Relaxed structures from a DFT study of the reaction O-Sn(NMe2)3* + H2O → O-Sn(NMe2)2(OH)* + HNMe2 (co-reactant's ligand exchange; following O-H* + Sn(NMe2)4 → O-Sn(NMe2)3* + HNMe2; the grafted Sn is bonded to two O of the surface) on amorphous InGaZnO4 with 6.9 OH per nm²

They can include metastable forms and reference structures, such as a clean host or a free molecule. Learned potentials proposed many of the starting structures, and made any amorphous part.

A slab (C6Ga12H33In12N3O56SnZn12), relaxed in r2SCAN+rVV10 with the first 49 atoms held:
135
Lattice="10.829 0 0 0.3179 10.7511 0 0 0 30" pbc="T T F"
H 6.159 1.301 6.038
H 9.985 6.903 6
O 6.706 1.677 6.732
H 1.832 8.44 6.737
O 10.09 6.826 6.95
O 8.868 9.608 7.05
H 6.772 5.285 7.134
O 2.513 8.651 7.381
H 3.297 10.146 7.561
Zn 3.717 7.121 7.902
Zn 6.086 3.032 8.03
O 6.423 4.947 7.963
O 2.601 5.678 8.016
In 7.698 0.346 8.124
Zn 0.766 6.134 8.088
Ga 9.493 8.29 8.071
O 3.888 10.652 8.162
O 5.386 7.717 8.442
O 4.489 2.702 9.114
O 0.259 7.92 9.051
O 1.716 3.176 9.243
Zn 1.709 9.127 9.236
Ga 4.83 9.322 9.173
O 7.258 2.042 9.269
In 2.622 1.39 9.402
H 9.552 5.044 9.396
O 10.501 5.272 9.447
O 8.415 7.617 9.45
O 6.345 10.305 9.376
In 3.377 4.463 9.578
In 6.727 6.307 9.645
O 9.246 10.39 9.787
O 0.994 0.127 9.881
O 3.435 8.628 10.243
In 5.629 1.426 10.6
O 8.09 4.944 10.619
O 4.987 5.459 10.582
Ga 10.218 0.599 10.681
O 9.913 2.411 10.734
Zn 8.079 2.971 10.749
In 10.23 7.105 10.838
In 7.68 9.351 10.783
In 0.573 3.853 10.89
O 3.678 0.929 11.12
O 2.184 5.177 11.183
Zn 4.381 7.154 11.381
O 6.286 7.765 11.385
O 6.467 2.804 11.964
Zn 2.419 8.978 11.968
O 0.556 8.516 11.879
O 6.576 0.068 11.975
O 1.532 2.331 12.102
O 10.388 5.539 12.199
Zn 5.653 4.551 12.31
Ga 8.669 4.986 12.429
O 9.968 0.335 12.529
O 8.754 8.318 12.482
Ga 2.891 1.2 12.874
O 3.33 7.332 12.914
Ga 7.092 7.548 13.055
Ga 10.282 9.331 13.109
O 8.912 3.315 13.188
O 7.173 5.724 13.22
In 2.332 5.437 13.259
O 3.033 10.116 13.334
In 10.755 2.177 13.448
In 6.523 1.25 13.607
O 4.28 4.625 13.721
O 4.45 1.679 13.855
O 6.014 8.42 14.243
Zn 4.097 8.64 14.173
O 0.997 4.069 14.433
O 1.609 1.355 14.49
O 1.172 6.654 14.611
Ga 4.722 3.242 14.833
O 10.751 9.578 14.878
O 6.606 2.909 15.013
Ga 8.394 3.374 14.985
O 7.747 10.736 15.04
H 1.688 7.309 15.124
Zn 1.835 10.313 15.187
O 9.704 2.116 15.424
H 5.915 5.984 15.397
O 9.077 5.007 15.508
Ga 0.18 5.359 15.597
Ga 6.988 9.185 15.628
Zn 9.216 0.309 15.73
O 2.84 8.69 15.704
O 8.319 7.926 15.865
In 1.515 2.646 16.115
O 3.642 3.084 16.337
O 6.219 5.855 16.303
Ga 8 6.21 16.448
Zn 10.191 8.402 16.373
H 3.229 8.717 16.583
H 3.974 2.313 16.885
O 1.431 0.705 17.045
O 10.635 6.674 16.969
O 0.651 4.25 17.101
O 5.865 9.407 17.051
H 5.629 8.543 17.405
O 9.954 10.102 17.4
H 4.621 0.133 17.508
H 0.662 0.478 17.588
H 3.144 0.623 17.681
O 4.077 0.904 17.764
H 10.056 2.361 18.12
H 9.275 10.13 18.08
H 7.665 3.831 18.157
N 8.361 5.821 18.353
Sn 10.548 5.322 18.56
H 6.436 4.994 18.664
C 7.484 4.71 18.779
H 8.707 7.844 18.864
H 1.876 7.958 18.861
H 7.039 7.3 19.122
H 11 8.357 19.103
C 9.931 2.382 19.205
C 8.091 7.005 19.194
H 8.884 2.104 19.423
H 10.566 1.589 19.633
C 1.027 7.857 19.559
N 10.277 3.675 19.741
H 7.682 4.439 19.818
N 0.722 6.482 19.898
H 2.78 5.92 19.995
H 8.32 6.799 20.244
H 1.286 8.41 20.47
C 1.845 5.848 20.574
H 1.643 4.792 20.752
C 9.981 3.792 21.149
H 8.928 3.552 21.384
H 10.185 4.802 21.507
H 2.02 6.332 21.543
H 10.598 3.097 21.74

A slab (C6Ga12H33In12N3O56SnZn12), relaxed in r2SCAN+rVV10 with the first 49 atoms held:
135
Lattice="10.829 0 0 0.3179 10.7511 0 0 0 30" pbc="T T F"
H 6.159 1.301 6.038
H 9.985 6.903 6
O 6.706 1.677 6.732
H 1.832 8.44 6.737
O 10.09 6.826 6.95
O 8.868 9.608 7.05
H 6.772 5.285 7.134
O 2.513 8.651 7.381
H 3.297 10.146 7.561
Zn 3.717 7.121 7.902
Zn 6.086 3.032 8.03
O 6.423 4.947 7.963
O 2.601 5.678 8.016
In 7.698 0.346 8.124
Zn 0.766 6.134 8.088
Ga 9.493 8.29 8.071
O 3.888 10.652 8.162
O 5.386 7.717 8.442
O 4.489 2.702 9.114
O 0.259 7.92 9.051
O 1.716 3.176 9.243
Zn 1.709 9.127 9.236
Ga 4.83 9.322 9.173
O 7.258 2.042 9.269
In 2.622 1.39 9.402
H 9.552 5.044 9.396
O 10.501 5.272 9.447
O 8.415 7.617 9.45
O 6.345 10.305 9.376
In 3.377 4.463 9.578
In 6.727 6.307 9.645
O 9.246 10.39 9.787
O 0.994 0.127 9.881
O 3.435 8.628 10.243
In 5.629 1.426 10.6
O 8.09 4.944 10.619
O 4.987 5.459 10.582
Ga 10.218 0.599 10.681
O 9.913 2.411 10.734
Zn 8.079 2.971 10.749
In 10.23 7.105 10.838
In 7.68 9.351 10.783
In 0.573 3.853 10.89
O 3.678 0.929 11.12
O 2.184 5.177 11.183
Zn 4.381 7.154 11.381
O 6.286 7.765 11.385
O 6.467 2.804 11.964
Zn 2.419 8.978 11.968
O 0.555 8.516 11.88
O 6.569 0.065 11.975
O 1.53 2.332 12.115
O 10.393 5.541 12.201
Zn 5.659 4.555 12.3
Ga 8.673 4.989 12.428
O 9.962 0.331 12.528
O 8.755 8.316 12.482
Ga 2.89 1.204 12.875
O 3.319 7.335 12.906
Ga 7.091 7.553 13.057
Ga 10.281 9.328 13.112
O 8.911 3.315 13.185
O 7.177 5.726 13.21
In 2.327 5.443 13.261
O 3.027 10.122 13.332
In 10.742 2.169 13.444
In 6.505 1.234 13.613
O 4.281 4.634 13.705
O 4.435 1.694 13.873
O 6.002 8.401 14.239
Zn 4.089 8.626 14.18
O 0.984 4.08 14.435
O 1.579 1.342 14.51
O 1.191 6.66 14.638
Ga 4.744 3.272 14.83
O 10.744 9.57 14.883
O 6.609 2.881 15.016
Ga 8.387 3.382 14.98
O 7.729 10.713 15.039
H 1.707 7.299 15.167
Zn 1.852 10.29 15.177
H 5.871 5.952 15.335
O 9.695 2.118 15.427
O 9.07 5.02 15.492
Ga 0.166 5.376 15.601
Zn 9.193 0.305 15.714
O 2.875 8.708 15.733
Ga 6.895 9.198 15.668
O 8.233 7.938 15.925
In 1.479 2.67 16.1
O 6.21 5.65 16.186
O 3.615 3.158 16.316
Ga 7.931 6.194 16.414
Zn 10.126 8.408 16.376
H 3.415 8.783 16.532
H 3.958 2.494 16.954
O 10.6 6.687 16.97
O 5.667 9.336 16.982
O 1.496 0.761 17.106
O 0.618 4.261 17.11
H 5.387 10.238 17.2
O 9.961 10.123 17.395
H 0.717 0.511 17.624
H 3.02 0.753 17.747
O 3.988 0.957 17.901
H 10.036 2.358 18.101
H 7.61 3.819 18.136
H 9.294 10.162 18.086
N 8.29 5.814 18.322
Sn 10.473 5.333 18.548
H 6.366 4.982 18.61
C 7.413 4.703 18.747
H 8.643 7.833 18.836
H 4.11 0.959 18.853
H 1.798 7.962 18.909
H 6.953 7.329 18.993
C 7.991 7.011 19.138
H 10.917 8.361 19.1
C 9.883 2.379 19.183
H 8.832 2.094 19.374
H 10.509 1.589 19.629
C 0.931 7.864 19.582
N 10.205 3.674 19.725
H 7.595 4.445 19.792
N 0.615 6.488 19.917
H 2.671 5.922 20.042
H 8.158 6.808 20.201
H 1.16 8.419 20.501
C 1.727 5.855 20.608
H 1.518 4.802 20.792
C 9.875 3.787 21.125
H 8.821 3.533 21.337
H 10.056 4.802 21.486
H 1.893 6.344 21.578
H 10.488 3.103 21.733

A slab (C6Ga12H33In12N3O56SnZn12), relaxed in r2SCAN+rVV10 with the first 49 atoms held:
135
Lattice="10.829 0 0 0.3179 10.7511 0 0 0 30" pbc="T T F"
H 6.159 1.301 6.038
H 9.985 6.903 6
O 6.706 1.677 6.732
H 1.832 8.44 6.737
O 10.09 6.826 6.95
O 8.868 9.608 7.05
H 6.772 5.285 7.134
O 2.513 8.651 7.381
H 3.297 10.146 7.561
Zn 3.717 7.121 7.902
Zn 6.086 3.032 8.03
O 6.423 4.947 7.963
O 2.601 5.678 8.016
In 7.698 0.346 8.124
Zn 0.766 6.134 8.088
Ga 9.493 8.29 8.071
O 3.888 10.652 8.162
O 5.386 7.717 8.442
O 4.489 2.702 9.114
O 0.259 7.92 9.051
O 1.716 3.176 9.243
Zn 1.709 9.127 9.236
Ga 4.83 9.322 9.173
O 7.258 2.042 9.269
In 2.622 1.39 9.402
H 9.552 5.044 9.396
O 10.501 5.272 9.447
O 8.415 7.617 9.45
O 6.345 10.305 9.376
In 3.377 4.463 9.578
In 6.727 6.307 9.645
O 9.246 10.39 9.787
O 0.994 0.127 9.881
O 3.435 8.628 10.243
In 5.629 1.426 10.6
O 8.09 4.944 10.619
O 4.987 5.459 10.582
Ga 10.218 0.599 10.681
O 9.913 2.411 10.734
Zn 8.079 2.971 10.749
In 10.23 7.105 10.838
In 7.68 9.351 10.783
In 0.573 3.853 10.89
O 3.678 0.929 11.12
O 2.184 5.177 11.183
Zn 4.381 7.154 11.381
O 6.286 7.765 11.385
O 6.467 2.804 11.964
Zn 2.419 8.978 11.968
O 0.55 8.525 11.871
O 6.562 0.06 11.972
O 1.538 2.317 12.121
O 10.389 5.548 12.2
Zn 5.672 4.565 12.283
Ga 8.676 4.982 12.429
O 9.988 0.354 12.542
O 8.747 8.326 12.489
Ga 2.892 1.204 12.884
O 3.311 7.334 12.899
Ga 7.086 7.549 13.057
Ga 10.28 9.346 13.099
O 8.924 3.31 13.185
O 7.183 5.724 13.216
In 2.324 5.43 13.259
O 2.993 10.131 13.344
In 10.801 2.205 13.508
In 6.517 1.238 13.6
O 4.298 4.65 13.682
O 4.444 1.686 13.872
O 5.98 8.377 14.247
Zn 4.064 8.629 14.173
O 0.967 4.078 14.391
O 1.649 1.392 14.587
O 1.184 6.665 14.622
Ga 4.752 3.271 14.787
O 10.718 9.564 14.879
O 6.608 2.88 15.014
Ga 8.385 3.368 14.969
O 7.718 10.703 15.019
H 1.695 7.299 15.162
Zn 1.828 10.298 15.222
O 9.679 2.11 15.449
H 5.822 5.945 15.433
O 9.041 5.008 15.5
Ga 10.981 5.355 15.536
Ga 6.888 9.192 15.646
Zn 9.183 0.295 15.685
O 2.867 8.678 15.725
O 8.19 7.913 15.948
In 1.504 2.562 16.299
O 3.63 3.176 16.272
O 6.176 5.636 16.277
Zn 10.096 8.398 16.345
Ga 7.917 6.168 16.435
H 3.375 8.779 16.54
O 10.572 6.681 16.929
H 3.856 3.753 17.009
O 0.609 4.28 17.04
O 5.683 9.463 16.979
O 1.263 0.53 17.059
H 5.541 10.403 17.124
O 9.837 10.088 17.394
H 0.419 0.266 17.462
H 9.841 2.363 17.986
H 9.113 10.1 18.026
H 7.564 3.823 18.179
N 8.318 5.79 18.356
Sn 10.501 5.335 18.49
H 1.985 1.599 18.674
O 2.102 2.562 18.655
H 1.669 8.018 18.738
C 7.443 4.696 18.821
H 6.398 5.01 18.769
H 8.689 7.817 18.824
C 9.802 2.368 19.079
H 1.293 2.949 19.089
H 7.008 7.312 19.051
C 8.051 7 19.165
H 10.83 8.329 19.229
H 10.316 1.462 19.435
H 8.75 2.269 19.384
C 0.93 7.848 19.537
N 10.435 3.562 19.622
H 2.79 5.949 19.557
H 7.685 4.414 19.85
N 0.725 6.442 19.849
H 8.254 6.815 20.225
C 1.975 5.838 20.291
H 1.288 8.366 20.436
H 1.851 4.774 20.493
C 10.231 3.648 21.06
H 2.308 6.319 21.22
H 9.17 3.552 21.341
H 10.599 4.599 21.444
H 10.769 2.839 21.573

A slab (C6Ga12H33In12N3O56SnZn12), relaxed in r2SCAN+rVV10 with the first 49 atoms held:
135
Lattice="10.829 0 0 0.3179 10.7511 0 0 0 30" pbc="T T F"
H 6.159 1.301 6.038
H 9.985 6.903 6
O 6.706 1.677 6.732
H 1.832 8.44 6.737
O 10.09 6.826 6.95
O 8.868 9.608 7.05
H 6.772 5.285 7.134
O 2.513 8.651 7.381
H 3.297 10.146 7.561
Zn 3.717 7.121 7.902
Zn 6.086 3.032 8.03
O 6.423 4.947 7.963
O 2.601 5.678 8.016
In 7.698 0.346 8.124
Zn 0.766 6.134 8.088
Ga 9.493 8.29 8.071
O 3.888 10.652 8.162
O 5.386 7.717 8.442
O 4.489 2.702 9.114
O 0.259 7.92 9.051
O 1.716 3.176 9.243
Zn 1.709 9.127 9.236
Ga 4.83 9.322 9.173
O 7.258 2.042 9.269
In 2.622 1.39 9.402
H 9.552 5.044 9.396
O 10.501 5.272 9.447
O 8.415 7.617 9.45
O 6.345 10.305 9.376
In 3.377 4.463 9.578
In 6.727 6.307 9.645
O 9.246 10.39 9.787
O 0.994 0.127 9.881
O 3.435 8.628 10.243
In 5.629 1.426 10.6
O 8.09 4.944 10.619
O 4.987 5.459 10.582
Ga 10.218 0.599 10.681
O 9.913 2.411 10.734
Zn 8.079 2.971 10.749
In 10.23 7.105 10.838
In 7.68 9.351 10.783
In 0.573 3.853 10.89
O 3.678 0.929 11.12
O 2.184 5.177 11.183
Zn 4.381 7.154 11.381
O 6.286 7.765 11.385
O 6.467 2.804 11.964
Zn 2.419 8.978 11.968
O 0.555 8.516 11.881
O 6.568 0.064 11.975
O 1.531 2.332 12.115
O 10.393 5.541 12.201
Zn 5.659 4.555 12.299
Ga 8.673 4.989 12.428
O 9.963 0.331 12.529
O 8.755 8.316 12.483
Ga 2.89 1.203 12.876
O 3.319 7.334 12.907
Ga 7.091 7.553 13.058
Ga 10.281 9.328 13.112
O 8.91 3.316 13.185
O 7.177 5.726 13.21
In 2.327 5.443 13.26
O 3.028 10.122 13.332
In 10.742 2.17 13.443
In 6.505 1.233 13.613
O 4.281 4.636 13.704
O 4.435 1.694 13.874
O 6.001 8.399 14.242
Zn 4.088 8.626 14.18
O 0.981 4.08 14.432
O 1.579 1.341 14.509
O 1.192 6.658 14.64
Ga 4.745 3.274 14.828
O 10.745 9.568 14.884
O 6.609 2.881 15.017
Ga 8.387 3.381 14.98
O 7.73 10.713 15.04
H 1.709 7.298 15.17
Zn 1.853 10.29 15.18
H 5.861 5.964 15.346
O 9.696 2.117 15.428
O 9.068 5.019 15.494
Ga 0.165 5.375 15.599
Zn 9.195 0.304 15.714
O 2.877 8.708 15.735
Ga 6.895 9.2 15.669
O 8.23 7.937 15.931
In 1.48 2.668 16.097
O 6.206 5.649 16.19
O 3.612 3.162 16.312
Ga 7.927 6.192 16.415
Zn 10.125 8.406 16.378
H 3.421 8.79 16.531
H 3.956 2.504 16.956
O 10.599 6.684 16.971
O 5.661 9.348 16.978
O 1.504 0.759 17.105
O 0.619 4.259 17.107
H 5.405 10.252 17.212
O 9.964 10.12 17.395
H 0.727 0.509 17.625
H 3.029 0.77 17.759
O 3.991 0.989 17.923
H 10.018 2.354 18.092
H 7.606 3.815 18.129
H 9.3 10.161 18.089
N 8.288 5.808 18.323
Sn 10.473 5.326 18.546
H 6.365 4.975 18.615
C 7.413 4.695 18.745
H 8.636 7.827 18.839
H 4.091 1.044 18.877
H 1.777 7.96 18.896
H 6.948 7.317 18.999
C 7.987 7.003 19.141
H 10.9 8.351 19.136
C 9.875 2.373 19.174
H 8.825 2.089 19.374
H 10.502 1.578 19.612
C 0.927 7.851 19.59
N 10.206 3.664 19.719
H 7.599 4.431 19.789
N 0.624 6.47 19.917
H 2.685 5.918 20.005
H 8.157 6.798 20.203
H 1.179 8.395 20.51
C 1.751 5.835 20.583
H 1.552 4.776 20.751
C 9.888 3.774 21.122
H 8.834 3.528 21.341
H 10.08 4.785 21.486
H 1.926 6.309 21.559
H 10.5 3.082 21.721

A slab (C4Ga12H26In12N2O56SnZn12), relaxed in r2SCAN+rVV10 with the first 49 atoms held:
125
Lattice="10.829 0 0 0.3179 10.7511 0 0 0 30" pbc="T T F"
H 6.159 1.301 6.038
H 9.985 6.903 6
O 6.706 1.677 6.732
H 1.832 8.44 6.737
O 10.09 6.826 6.95
O 8.868 9.608 7.05
H 6.772 5.285 7.134
O 2.513 8.651 7.381
H 3.297 10.146 7.561
Zn 3.717 7.121 7.902
Zn 6.086 3.032 8.03
O 6.423 4.947 7.963
O 2.601 5.678 8.016
In 7.698 0.346 8.124
Zn 0.766 6.134 8.088
Ga 9.493 8.29 8.071
O 3.888 10.652 8.162
O 5.386 7.717 8.442
O 4.489 2.702 9.114
O 0.259 7.92 9.051
O 1.716 3.176 9.243
Zn 1.709 9.127 9.236
Ga 4.83 9.322 9.173
O 7.258 2.042 9.269
In 2.622 1.39 9.402
H 9.552 5.044 9.396
O 10.501 5.272 9.447
O 8.415 7.617 9.45
O 6.345 10.305 9.376
In 3.377 4.463 9.578
In 6.727 6.307 9.645
O 9.246 10.39 9.787
O 0.994 0.127 9.881
O 3.435 8.628 10.243
In 5.629 1.426 10.6
O 8.09 4.944 10.619
O 4.987 5.459 10.582
Ga 10.218 0.599 10.681
O 9.913 2.411 10.734
Zn 8.079 2.971 10.749
In 10.23 7.105 10.838
In 7.68 9.351 10.783
In 0.573 3.853 10.89
O 3.678 0.929 11.12
O 2.184 5.177 11.183
Zn 4.381 7.154 11.381
O 6.286 7.765 11.385
O 6.467 2.804 11.964
Zn 2.419 8.978 11.968
O 0.558 8.507 11.883
O 6.571 0.07 11.971
O 1.536 2.335 12.109
O 10.388 5.54 12.203
Zn 5.67 4.56 12.276
Ga 8.674 4.972 12.438
O 9.979 0.33 12.533
O 8.757 8.322 12.469
Ga 2.891 1.202 12.883
O 3.31 7.328 12.902
Ga 7.1 7.56 13.059
Ga 10.284 9.324 13.11
O 8.916 3.312 13.23
O 7.191 5.733 13.226
In 2.329 5.436 13.259
O 3.021 10.123 13.328
In 10.757 2.174 13.445
In 6.508 1.24 13.606
O 4.302 4.649 13.676
O 4.434 1.707 13.896
O 5.972 8.441 14.191
Zn 4.062 8.638 14.17
O 0.957 4.081 14.413
O 1.609 1.342 14.496
O 1.251 6.646 14.706
Ga 4.775 3.294 14.816
O 10.728 9.507 14.892
O 6.62 2.862 15.026
Ga 8.408 3.327 15.039
O 7.763 10.713 15.002
H 5.69 5.85 15.106
H 1.762 7.314 15.212
Zn 1.813 10.294 15.238
O 9.73 2.073 15.454
O 9.03 4.964 15.615
Ga 0.221 5.358 15.622
Ga 6.921 9.201 15.591
Zn 9.226 0.257 15.729
O 8.176 7.832 15.716
O 2.867 8.696 15.731
O 5.981 5.604 15.995
In 1.467 2.601 16.122
O 3.593 3.252 16.278
Ga 7.701 6.143 16.272
Zn 10.04 8.288 16.33
H 3.367 8.777 16.552
H 3.688 4.043 16.823
O 1.368 0.685 17.023
O 10.536 6.595 17.029
O 5.776 9.372 16.985
O 0.699 4.23 17.121
H 5.689 10.288 17.265
O 9.825 9.975 17.374
H 0.664 0.453 17.641
H 9.561 2.654 17.66
H 9.143 10.025 18.048
O 9.057 3.232 18.247
Sn 9.962 5.018 18.249
N 7.963 5.948 18.217
H 6.826 4.163 18.267
H 8.844 7.832 18.603
C 6.901 5.103 18.807
H 5.945 5.63 18.755
H 7.075 7.802 18.765
C 7.995 7.236 18.94
H 0.395 7.377 19.625
H 7.135 4.887 19.854
H 8.115 7.054 20.012
N 10.582 5.436 20.13
H 1.717 6.285 20.063
C 0.671 6.552 20.284
H 1.162 3.939 20.732
H 10.282 3.461 20.778
C 0.139 4.293 20.941
H 0.636 6.915 21.319
H 10.926 4.567 22.003

A slab (C4Ga12H26In12N2O56SnZn12), relaxed in r2SCAN+rVV10 with the first 49 atoms held:
125
Lattice="10.829 0 0 0.3179 10.7511 0 0 0 30" pbc="T T F"
H 6.159 1.301 6.038
H 9.985 6.903 6
O 6.706 1.677 6.732
H 1.832 8.44 6.737
O 10.09 6.826 6.95
O 8.868 9.608 7.05
H 6.772 5.285 7.134
O 2.513 8.651 7.381
H 3.297 10.146 7.561
Zn 3.717 7.121 7.902
Zn 6.086 3.032 8.03
O 6.423 4.947 7.963
O 2.601 5.678 8.016
In 7.698 0.346 8.124
Zn 0.766 6.134 8.088
Ga 9.493 8.29 8.071
O 3.888 10.652 8.162
O 5.386 7.717 8.442
O 4.489 2.702 9.114
O 0.259 7.92 9.051
O 1.716 3.176 9.243
Zn 1.709 9.127 9.236
Ga 4.83 9.322 9.173
O 7.258 2.042 9.269
In 2.622 1.39 9.402
H 9.552 5.044 9.396
O 10.501 5.272 9.447
O 8.415 7.617 9.45
O 6.345 10.305 9.376
In 3.377 4.463 9.578
In 6.727 6.307 9.645
O 9.246 10.39 9.787
O 0.994 0.127 9.881
O 3.435 8.628 10.243
In 5.629 1.426 10.6
O 8.09 4.944 10.619
O 4.987 5.459 10.582
Ga 10.218 0.599 10.681
O 9.913 2.411 10.734
Zn 8.079 2.971 10.749
In 10.23 7.105 10.838
In 7.68 9.351 10.783
In 0.573 3.853 10.89
O 3.678 0.929 11.12
O 2.184 5.177 11.183
Zn 4.381 7.154 11.381
O 6.286 7.765 11.385
O 6.467 2.804 11.964
Zn 2.419 8.978 11.968
O 0.558 8.507 11.883
O 6.572 0.071 11.97
O 1.537 2.336 12.109
O 10.387 5.539 12.203
Zn 5.67 4.56 12.276
Ga 8.674 4.971 12.44
O 9.979 0.33 12.533
O 8.757 8.322 12.468
Ga 2.892 1.202 12.883
O 3.31 7.328 12.902
Ga 7.101 7.561 13.06
Ga 10.283 9.325 13.11
O 8.915 3.311 13.232
O 7.19 5.733 13.225
In 2.329 5.436 13.259
O 3.02 10.123 13.328
In 10.757 2.174 13.445
In 6.511 1.242 13.605
O 4.302 4.648 13.675
O 4.435 1.706 13.896
O 5.972 8.445 14.189
Zn 4.064 8.639 14.168
O 0.957 4.081 14.414
O 1.609 1.342 14.494
O 1.252 6.645 14.708
Ga 4.775 3.293 14.816
O 10.728 9.505 14.891
O 6.621 2.863 15.026
Ga 8.408 3.328 15.043
O 7.767 10.715 14.999
H 5.688 5.847 15.103
H 1.764 7.314 15.212
Zn 1.814 10.293 15.236
O 9.732 2.074 15.457
O 9.03 4.97 15.607
Ga 0.221 5.359 15.623
Ga 6.92 9.205 15.589
Zn 9.229 0.257 15.73
O 8.174 7.834 15.714
O 2.865 8.693 15.728
O 5.978 5.605 15.992
In 1.467 2.601 16.121
O 3.594 3.249 16.278
Ga 7.698 6.144 16.268
Zn 10.039 8.287 16.328
H 3.365 8.773 16.55
H 3.694 4.036 16.828
O 1.375 0.682 17.018
O 10.535 6.594 17.03
O 5.772 9.382 16.98
O 0.698 4.23 17.122
H 5.67 10.301 17.245
O 9.824 9.972 17.373
H 0.68 0.448 17.645
H 9.556 2.661 17.632
H 9.14 10.023 18.046
O 9.047 3.233 18.222
Sn 9.957 5.016 18.247
N 7.96 5.949 18.212
H 6.819 4.166 18.264
H 8.842 7.833 18.597
C 6.898 5.105 18.805
H 5.942 5.633 18.76
H 7.073 7.806 18.755
C 7.992 7.238 18.933
H 0.387 7.365 19.643
H 7.138 4.888 19.851
H 8.11 7.058 20.005
N 10.553 5.43 20.136
H 1.695 6.265 20.102
C 0.648 6.538 20.306
H 10.233 3.455 20.777
H 1.113 3.937 20.791
C 10.912 4.288 20.962
H 0.599 6.902 21.34
H 10.833 4.563 22.021

A slab (C4Ga12H26In12N2O56SnZn12), relaxed in r2SCAN+rVV10 with the first 49 atoms held:
125
Lattice="10.829 0 0 0.3179 10.7511 0 0 0 30" pbc="T T F"
H 6.159 1.301 6.038
H 9.985 6.903 6
O 6.706 1.677 6.732
H 1.832 8.44 6.737
O 10.09 6.826 6.95
O 8.868 9.608 7.05
H 6.772 5.285 7.134
O 2.513 8.651 7.381
H 3.297 10.146 7.561
Zn 3.717 7.121 7.902
Zn 6.086 3.032 8.03
O 6.423 4.947 7.963
O 2.601 5.678 8.016
In 7.698 0.346 8.124
Zn 0.766 6.134 8.088
Ga 9.493 8.29 8.071
O 3.888 10.652 8.162
O 5.386 7.717 8.442
O 4.489 2.702 9.114
O 0.259 7.92 9.051
O 1.716 3.176 9.243
Zn 1.709 9.127 9.236
Ga 4.83 9.322 9.173
O 7.258 2.042 9.269
In 2.622 1.39 9.402
H 9.552 5.044 9.396
O 10.501 5.272 9.447
O 8.415 7.617 9.45
O 6.345 10.305 9.376
In 3.377 4.463 9.578
In 6.727 6.307 9.645
O 9.246 10.39 9.787
O 0.994 0.127 9.881
O 3.435 8.628 10.243
In 5.629 1.426 10.6
O 8.09 4.944 10.619
O 4.987 5.459 10.582
Ga 10.218 0.599 10.681
O 9.913 2.411 10.734
Zn 8.079 2.971 10.749
In 10.23 7.105 10.838
In 7.68 9.351 10.783
In 0.573 3.853 10.89
O 3.678 0.929 11.12
O 2.184 5.177 11.183
Zn 4.381 7.154 11.381
O 6.286 7.765 11.385
O 6.467 2.804 11.964
Zn 2.419 8.978 11.968
O 0.554 8.514 11.884
O 6.564 0.062 11.976
O 1.539 2.336 12.107
O 10.393 5.542 12.202
Zn 5.671 4.561 12.283
Ga 8.677 4.985 12.428
O 9.972 0.333 12.532
O 8.752 8.32 12.485
Ga 2.889 1.198 12.884
O 3.317 7.33 12.906
Ga 7.09 7.551 13.056
Ga 10.284 9.33 13.117
O 8.918 3.311 13.184
O 7.186 5.725 13.22
In 2.329 5.433 13.259
O 3.03 10.12 13.328
In 10.762 2.172 13.444
In 6.51 1.23 13.612
O 4.299 4.646 13.684
O 4.437 1.693 13.897
O 5.989 8.392 14.238
Zn 4.072 8.639 14.177
O 0.96 4.068 14.43
O 1.615 1.35 14.499
O 1.208 6.642 14.648
Ga 4.761 3.28 14.807
O 10.727 9.551 14.896
O 6.62 2.875 15.019
Ga 8.402 3.361 14.976
O 7.747 10.707 15.03
H 1.712 7.302 15.165
Zn 1.826 10.31 15.249
H 5.803 5.931 15.302
O 9.709 2.105 15.434
O 9.059 4.997 15.522
Ga 0.171 5.365 15.599
Ga 6.909 9.192 15.64
Zn 9.209 0.295 15.738
O 2.865 8.704 15.732
O 8.197 7.884 15.906
In 1.446 2.624 16.128
O 6.122 5.62 16.158
O 3.589 3.249 16.278
Ga 7.857 6.147 16.39
Zn 10.084 8.376 16.373
H 3.384 8.795 16.541
H 3.714 4.019 16.847
O 1.377 0.714 17.026
O 10.619 6.675 16.978
O 5.687 9.419 16.961
O 0.659 4.273 17.117
H 5.577 10.346 17.192
O 9.876 10.061 17.41
H 0.662 0.492 17.635
H 7.572 3.756 18.079
H 9.196 10.084 18.088
H 9.98 2.348 18.176
N 8.226 5.759 18.289
Sn 10.418 5.311 18.519
H 6.331 4.882 18.646
C 7.389 4.621 18.721
H 8.574 7.768 18.847
H 6.88 7.254 18.983
C 7.919 6.94 19.126
C 9.893 2.403 19.264
H 0.642 7.342 19.407
H 8.851 2.144 19.527
H 10.532 1.617 19.693
N 10.28 3.705 19.751
H 7.624 4.34 19.75
O 0.34 6.548 19.86
H 8.084 6.717 20.185
C 10.061 3.873 21.171
H 9.009 3.713 21.464
H 10.361 4.87 21.49
H 10.66 3.146 21.737
